Relaxed crystal structures

Mg3In2Se6 (R3), relaxed in r2SCAN:
{"group": "R3", "cell": {"a": 7.281, "c": 20.306}, "sites": [["Mg", "9b", 0.003, 0.3182, 0], ["In", "3a", 0, 0, 0.1637], ["In", "3a", 0, 0, 0.5002], ["Se", "3a", 0, 0, 0.2939], ["Se", "3a", 0, 0, 0.6293], ["Se", "3a", 0, 0, 0.9546], ["Se", "9b", 0.0174, 0.3488, 0.4613]]}

Mg3In2Se6 (P-3m1), relaxed in r2SCAN:
{"group": "P-3m1", "cell": {"a": 4.008, "c": 19.891}, "sites": [["Mg", "1a", 0, 0, 0], ["Mg", "2d", "2/3", "1/3", 0.1576], ["In", "2c", 0, 0, 0.3507], ["Se", "2d", "1/3", "2/3", 0.0778], ["Se", "2c", 0, 0, 0.2251], ["Se", "2d", "1/3", "2/3", 0.4137]]}

Mg3In2Se6 (C2/m), relaxed in r2SCAN:
{"group": "C2/m", "cell": {"a": 6.827, "b": 11.836, "c": 6.767, "beta": 109.61}, "sites": [["In", "4g", 0, 0.1674, 0], ["Mg", "2c", 0, 0, 0.5], ["Mg", "4h", 0, 0.6668, 0.5], ["Se", "4i", 0.237, 0, 0.2631], ["Se", "8j", 0.2603, 0.3249, 0.254]]}
